Relaxed structures from a DFT study of these cases:
- perovskite CaTiO3 with 2 Hf for Ti in 8 formula units; one quasi-random cell, stress-free
- perovskite CaHfO3; stress-free

They can include metastable forms, forms that only their symmetry keeps from distorting, and reference structures, such as a clean host or a free molecule. Many lattices were held, and may come from another functional. Learned potentials proposed many of the starting structures, and made any amorphous part.

A crystal, started in the perovskite structure (8 Ca, 2 Hf, 24 O and 6 Ti atoms), loosely relaxed in PBEsol with the lattice free:
40
Lattice="7.7026 -0.0158 -0.0932 -0.0159 7.6739 0.0136 -0.0934 0.0136 7.7499" pbc="T T T"
Ca 3.62 7.622 0.115
Ca 7.412 7.638 0.149
O 3.827 2.266 1.433
O 5.453 -0.001 1.498
O 1.357 3.935 1.603
O 3.753 5.427 1.556
Hf 1.839 1.948 1.883
Ti 5.657 1.882 1.949
Ti 5.731 5.75 1.892
Ti 1.914 5.751 1.986
O 7.577 6.099 2.141
O 7.544 1.567 2.206
O 5.912 3.859 2.194
O 2.287 7.629 2.168
Ca 3.961 3.905 3.638
Ca 0.08 3.943 3.705
O 5.271 1.644 3.751
O 2.216 2.423 3.821
O 2.113 5.398 3.796
O 5.355 6.041 3.789
Ca 7.319 7.645 3.918
Ca 3.647 7.618 4.076
O 1.558 7.638 5.24
O 7.491 2.303 5.278
O 7.542 5.447 5.408
O 5.247 3.878 5.553
Ti 5.672 5.735 5.742
Hf 1.787 1.948 5.758
Ti 5.674 1.91 5.824
O 6.039 0.018 5.9
Ti 1.8 5.823 5.891
O 3.703 6.12 6.038
O 3.783 1.57 6.108
O 2.006 3.94 6.269
Ca -0.075 3.933 7.516
O 6.001 2.225 7.625
Ca 3.97 3.899 7.565
O 1.336 1.512 7.689
O 5.903 5.51 7.658
O 1.453 6.198 7.677

A crystal, started in the perovskite structure (Ca4HfTi3O12), relaxed in PBEsol with the lattice free:
{"group": "P2_1", "cell": {"a": 7.69, "b": 7.72, "c": 7.706, "beta": 91.37}, "sites": [["Ca", "2a", 0.2121, 0.5046, 0.2577], ["Ca", "2a", 0.2272, 0.5019, 0.7837], ["Ca", "2a", 0.2589, 0.996, 0.7262], ["Ca", "2a", 0.2732, 0.9965, 0.2209], ["Hf", "2a", 0.4985, 0.2489, 0.4993], ["O", "2a", 0.0256, 0.0014, 0.0409], ["O", "2a", 0.0406, 0.7857, 0.7526], ["O", "2a", 0.0424, 0.2115, 0.7509], ["O", "2a", 0.0622, 0.4936, 0.5239], ["O", "2a", 0.24, 0.7998, 0.4577], ["O", "2a", 0.2403, 0.1875, 0.4575], ["O", "2a", 0.249, 0.2907, 0.0427], ["O", "2a", 0.2497, 0.7174, 0.0444], ["O", "2a", 0.4501, 0.0063, 0.9621], ["O", "2a", 0.4544, 0.6986, 0.7589], ["O", "2a", 0.4567, 0.3091, 0.7572], ["O", "2a", 0.4621, 0.4993, 0.4236], ["Ti", "2a", 0.0023, 0.2523, 0.0064], ["Ti", "2a", 0.0052, 0.26, 0.508], ["Ti", "2a", 0.4993, 0.24, 0.9963]]}

A crystal, started in the perovskite structure (Ca4HfTi3O12), relaxed in r2SCAN+rVV10 with the lattice free:
{"group": "P2_1", "cell": {"a": 7.7, "b": 7.724, "c": 7.712, "beta": 91.25}, "sites": [["Ca", "2a", 0.2136, 0.5039, 0.2574], ["Ca", "2a", 0.2273, 0.502, 0.7823], ["Ca", "2a", 0.2587, 0.9966, 0.7278], ["Ca", "2a", 0.2721, 0.9972, 0.2216], ["Hf", "2a", 0.4987, 0.2492, 0.4994], ["O", "2a", 0.0253, 0.0011, 0.0393], ["O", "2a", 0.0409, 0.7843, 0.7525], ["O", "2a", 0.0423, 0.213, 0.7511], ["O", "2a", 0.0607, 0.494, 0.5231], ["O", "2a", 0.2402, 0.7994, 0.4576], ["O", "2a", 0.2405, 0.1897, 0.4578], ["O", "2a", 0.2488, 0.2888, 0.043], ["O", "2a", 0.2498, 0.7179, 0.044], ["O", "2a", 0.4519, 0.0058, 0.9623], ["O", "2a", 0.4547, 0.6992, 0.7586], ["O", "2a", 0.4565, 0.3076, 0.7573], ["O", "2a", 0.4625, 0.4994, 0.4254], ["Ti", "2a", 0.0024, 0.2518, 0.0052], ["Ti", "2a", 0.0045, 0.2593, 0.5067], ["Ti", "2a", 0.4997, 0.2409, 0.9967]]}

A crystal, started in the perovskite structure (Ca4HfTi3O12), relaxed in LDA with the lattice free:
{"group": "P2_1", "cell": {"a": 7.622, "b": 7.625, "c": 7.632, "beta": 91.51}, "sites": [["Ca", "2a", 0.2254, 0.9976, 0.2806], ["Ca", "2a", 0.2401, 0.9965, 0.7746], ["Ca", "2a", 0.2745, 0.5017, 0.7157], ["Ca", "2a", 0.29, 0.504, 0.2419], ["Hf", "2a", 0.0012, 0.2491, 0.0003], ["O", "2a", 0.0386, 0.4992, 0.0801], ["O", "2a", 0.045, 0.3099, 0.7424], ["O", "2a", 0.0476, 0.6965, 0.7415], ["O", "2a", 0.0507, 0.0044, 0.5379], ["O", "2a", 0.2503, 0.2903, 0.4553], ["O", "2a", 0.2508, 0.7162, 0.455], ["O", "2a", 0.2598, 0.1868, 0.0431], ["O", "2a", 0.2602, 0.8021, 0.0446], ["O", "2a", 0.437, 0.4954, 0.9762], ["O", "2a", 0.4561, 0.2111, 0.7482], ["O", "2a", 0.4584, 0.7863, 0.7484], ["O", "2a", 0.474, 0.0008, 0.4584], ["Ti", "2a", 0.0013, 0.2435, 0.5024], ["Ti", "2a", 0.496, 0.2577, 0.9949], ["Ti", "2a", 0.4987, 0.2518, 0.4964]]}
